Relaxed structures: GaN/Al0.125Ga0.875N on GaN(0001)

Each layer is strained to the substrate's lattice, and an alloy is one quasirandom cell.

A superlattice of the two layers (Al3Ga45N48), relaxed in r2SCAN:
96
Lattice="6.364 0 0 -3.182 5.5114 0 0 0 30.993" pbc="T T T"
N -1.588 4.592 0.647
N 1.588 4.592 0.647
N 0 1.84 0.651
N 3.182 1.837 0.653
Ga 1.591 0.918 1.286
Ga 4.773 0.918 1.286
Ga 0 3.675 1.291
Ga 3.182 3.675 1.284
N 1.591 0.918 3.238
N 4.773 0.918 3.238
N 0 3.674 3.241
N 3.182 3.675 3.237
Ga 0 1.837 3.876
Ga 3.182 1.837 3.874
Ga -1.591 4.593 3.876
Ga 1.592 4.593 3.876
N 0 1.837 5.828
N 3.182 1.837 5.827
N -1.591 4.593 5.829
N 1.591 4.593 5.829
Ga 1.591 0.919 6.466
Ga 4.773 0.919 6.466
Ga 0 3.674 6.466
Ga 3.182 3.674 6.466
N 1.592 0.919 8.42
N 4.772 0.919 8.42
N 0 3.674 8.42
N 3.182 3.674 8.42
Ga 0 1.837 9.057
Ga 3.182 1.837 9.061
Ga -1.591 4.593 9.058
Ga 1.591 4.593 9.058
N 0 1.837 11.011
N 3.182 1.837 11.017
N -1.592 4.593 11.012
N 1.592 4.593 11.012
Ga 0 3.674 11.647
Ga 1.589 0.918 11.654
Ga 4.775 0.918 11.654
Ga 3.182 3.676 11.653
N 1.589 0.917 13.609
N 4.775 0.917 13.609
N 0 3.675 13.598
N 3.182 3.677 13.609
Ga 0 1.841 14.25
Ga 3.182 1.837 14.238
Ga -1.588 4.591 14.247
Ga 1.587 4.591 14.247
N 3.182 1.837 16.185
N 0 1.877 16.205
N -1.556 4.572 16.206
N 1.556 4.572 16.206
Ga 1.591 0.917 16.819
Ga 4.773 0.917 16.819
Al 0 3.674 16.815
Ga 3.182 3.676 16.821
N 0 3.675 18.71
N 1.592 0.918 18.768
N 4.772 0.918 18.768
N 3.182 3.673 18.773
Ga 0 1.845 19.387
Ga 3.182 1.835 19.406
Ga -1.583 4.589 19.392
Ga 1.583 4.589 19.392
N 0 1.84 21.337
N -1.586 4.593 21.347
N 1.586 4.593 21.347
N 3.182 1.834 21.359
Ga 1.585 0.919 21.988
Ga 4.779 0.919 21.988
Ga 0 3.67 21.99
Ga 3.182 3.677 21.977
N 1.552 0.937 23.947
N 4.812 0.937 23.947
N 0 3.632 23.941
N 3.182 3.678 23.925
Ga 3.182 1.836 24.548
Al 0 1.84 24.559
Ga -1.587 4.592 24.562
Ga 1.587 4.592 24.562
N 3.182 1.838 26.492
N 0 1.88 26.457
N -1.556 4.574 26.514
N 1.556 4.574 26.514
Ga 1.584 0.923 27.114
Ga 4.78 0.923 27.114
Al 0 3.668 27.11
Ga 3.182 3.676 27.122
N 0 3.671 29.007
N 1.588 0.92 29.063
N 4.776 0.92 29.063
N 3.182 3.675 29.069
Ga 0 1.845 29.693
Ga 3.182 1.837 29.696
Ga -1.583 4.589 29.687
Ga 1.583 4.589 29.687
